Relaxed surfaces of Sc3O5Cs (Pmmm)

Miller indices refer to the conventional cell with roughly a = 4.0 Å, b = 3.2 Å, c = 9.2 Å. A slab's termination, or an adsorbate's site, needn't be the most stable one. Unless it was free, the lattice is the bulk crystal's, which may come from another functional.

A (001) slab (4 Cs, 20 O and 12 Sc atoms), relaxed in r2SCAN:
36
Lattice="5.2592 0 0 1.2247 5.1146 0 0 0 36.1408" pbc="T T F"
Cs 2.233 3.836 8.564
O 1.621 1.279 10.102
O 4.863 3.836 10.102
Sc 2.672 0.034 11.212
Sc 5.829 2.523 11.212
O 4.251 1.279 11.793
O 2.233 3.836 11.75
O 1.621 1.279 13.13
Sc 3.232 2.57 13.132
O 4.863 3.836 13.13
Sc 1.234 5.102 13.132
O 4.251 1.279 14.497
O 2.233 3.836 14.495
Sc 2.637 0.006 15.045
Sc 5.864 2.551 15.045
O 1.621 1.279 16.156
O 4.863 3.836 16.156
Cs 2.233 3.836 18.047
Cs 4.251 1.279 18.094
O 1.621 1.279 19.985
O 4.863 3.836 19.985
Sc 0.62 2.563 21.096
Sc 3.847 5.109 21.096
O 4.251 1.279 21.646
O 2.233 3.836 21.644
Sc 5.249 0.012 23.009
O 1.621 1.279 23.011
Sc 3.252 2.545 23.009
O 4.863 3.836 23.011
O 2.233 3.836 24.348
O 4.251 1.279 24.39
Sc 0.655 2.591 24.929
Sc 3.811 5.081 24.929
O 1.621 1.279 26.038
O 4.863 3.836 26.038
Cs 4.251 1.279 27.577

A (013) slab (5 Cs, 25 O and 15 Sc atoms), relaxed in r2SCAN with the first 9 atoms held:
45
Lattice="4.1291 0 0 0 13.8961 0 0 0 26.0425" pbc="T T F"
O 0 4.405 12.822
O 2.065 6.732 12.833
Sc 2.065 13.681 12.834
Sc 0 2.29 13.021
O 2.065 2.29 13.021
Cs 0 9.238 13.021
O 0 0.176 13.221
Sc 2.065 4.796 13.209
O 2.065 11.745 13.21
Cs 0 12.736 7.087
O 0 8.762 8.005
O 2.065 11.199 8.147
Sc 2.065 4.34 8.461
O 0 4.715 8.503
O 2.065 6.645 8.507
Sc 0 6.865 8.526
Sc 2.065 9.354 8.456
O 2.065 2.449 8.569
O 2.065 8.982 10.436
Sc 2.065 1.948 10.45
O 0 6.629 10.541
Cs 0 11.724 10.519
O 2.065 4.479 10.589
Sc 0 4.506 10.752
O 2.065 0.067 10.927
O 0 2.437 10.914
Sc 2.065 7.11 10.889
O 0 2.144 15.129
O 2.065 4.514 15.115
Sc 2.065 11.367 15.153
Sc 0 0.075 15.29
O 2.065 0.102 15.453
Cs 0 6.753 15.523
O 0 11.848 15.502
Sc 2.065 2.632 15.592
O 2.065 9.495 15.607
O 2.065 2.131 17.474
Sc 0 11.611 17.516
O 2.065 11.832 17.536
O 0 13.762 17.539
Sc 2.065 0.241 17.581
Sc 2.065 9.123 17.586
O 2.065 7.278 17.896
O 0 9.714 18.038
Cs 0 5.741 18.955
